Relaxed crystal structures

K2Ni2(SO4)3 (P213), relaxed in r2SCAN+U:
{"group": "P2_13", "cell": {"a": 9.854}, "sites": [["K", "4a", 0.0651, 0.0651, 0.0651], ["K", "4a", 0.2999, 0.2999, 0.2999], ["Ni", "4a", 0.5858, 0.5858, 0.5858], ["Ni", "4a", 0.8437, 0.8437, 0.8437], ["S", "12b", 0.6274, 0.4676, 0.2707], ["O", "12b", 0.654, 0.4922, 0.4151], ["O", "12b", 0.7549, 0.4938, 0.1953], ["O", "12b", 0.5808, 0.3257, 0.2497], ["O", "12b", 0.5244, 0.5602, 0.2143]]}

Ag2BiNi2V2O8(AsO4) (I41/acd), relaxed in r2SCAN+U:
{"group": "I4_1/acd", "origin": 2, "cell": {"a": 12.384, "c": 12.693}, "sites": [["Bi", "8b", 0, 0.25, 0.125], ["Ag", "16e", 0.1324, 0, 0.25], ["Ni", "16c", 0, 0, 0], ["As", "8a", 0, 0.25, 0.375], ["V", "16e", 0.382, 0, 0.25], ["O", "32g", 0.9645, 0.0543, 0.15], ["O", "32g", 0.1503, 0.9483, 0.0472], ["O", "32g", 0.0484, 0.1566, 0.9614]]}

Ag2BiNi2V2O8(AsO4) (C2/c), relaxed in r2SCAN+U:
{"group": "C2/c", "cell": {"a": 12.425, "b": 13.108, "c": 6.802, "beta": 113.49}, "sites": [["Ag", "4e", 0, 0.9792, 0.25], ["Ag", "4b", 0.5, 0, 0], ["Bi", "4e", 0, 0.2679, 0.25], ["Ni", "8f", 0.2797, 0.6647, 0.3698], ["As", "4e", 0, 0.7167, 0.25], ["V", "8f", 0.2311, 0.8974, 0.1292], ["O", "8f", 0.4534, 0.7045, 0.5312], ["O", "8f", 0.1025, 0.6421, 0.2191], ["O", "8f", 0.3332, 0.6698, 0.113], ["O", "8f", 0.1255, 0.416, 0.322], ["O", "8f", 0.2304, 0.823, 0.3377], ["O", "8f", 0.3376, 0.5127, 0.3939]]}

Ag2BiNi2V2O8(AsO4) (Cc), relaxed in r2SCAN+U:
{"group": "Cc", "cell": {"a": 12.43, "b": 13.013, "c": 6.829, "beta": 113.1}, "sites": [["Ag", "4a", 0, 0.9831, 0.25], ["Ag", "4a", 0.4959, 0.0011, 0.0001], ["Bi", "4a", 0.0004, 0.2655, 0.2505], ["Ni", "4a", 0.278, 0.661, 0.3688], ["Ni", "4a", 0.7174, 0.6637, 0.1326], ["V", "4a", -0.0035, 0.7169, 0.2483], ["V", "4a", 0.2308, 0.8963, 0.1341], ["As", "4a", 0.7658, 0.8965, 0.3681], ["O", "4a", 0.4484, 0.7054, 0.5198], ["O", "4a", 0.5465, 0.7059, 0.9767], ["O", "4a", 0.1025, 0.6406, 0.2309], ["O", "4a", 0.8928, 0.639, 0.2694], ["O", "4a", 0.3279, 0.6664, 0.1058], ["O", "4a", 0.6683, 0.6709, 0.393], ["O", "4a", 0.1222, 0.4143, 0.3161], ["O", "4a", 0.8743, 0.4154, 0.1832], ["O", "4a", 0.227, 0.8212, 0.3385], ["O", "4a", 0.7742, 0.8215, 0.1715], ["O", "4a", 0.3389, 0.5089, 0.3945], ["O", "4a", 0.6605, 0.5118, 0.1096]]}
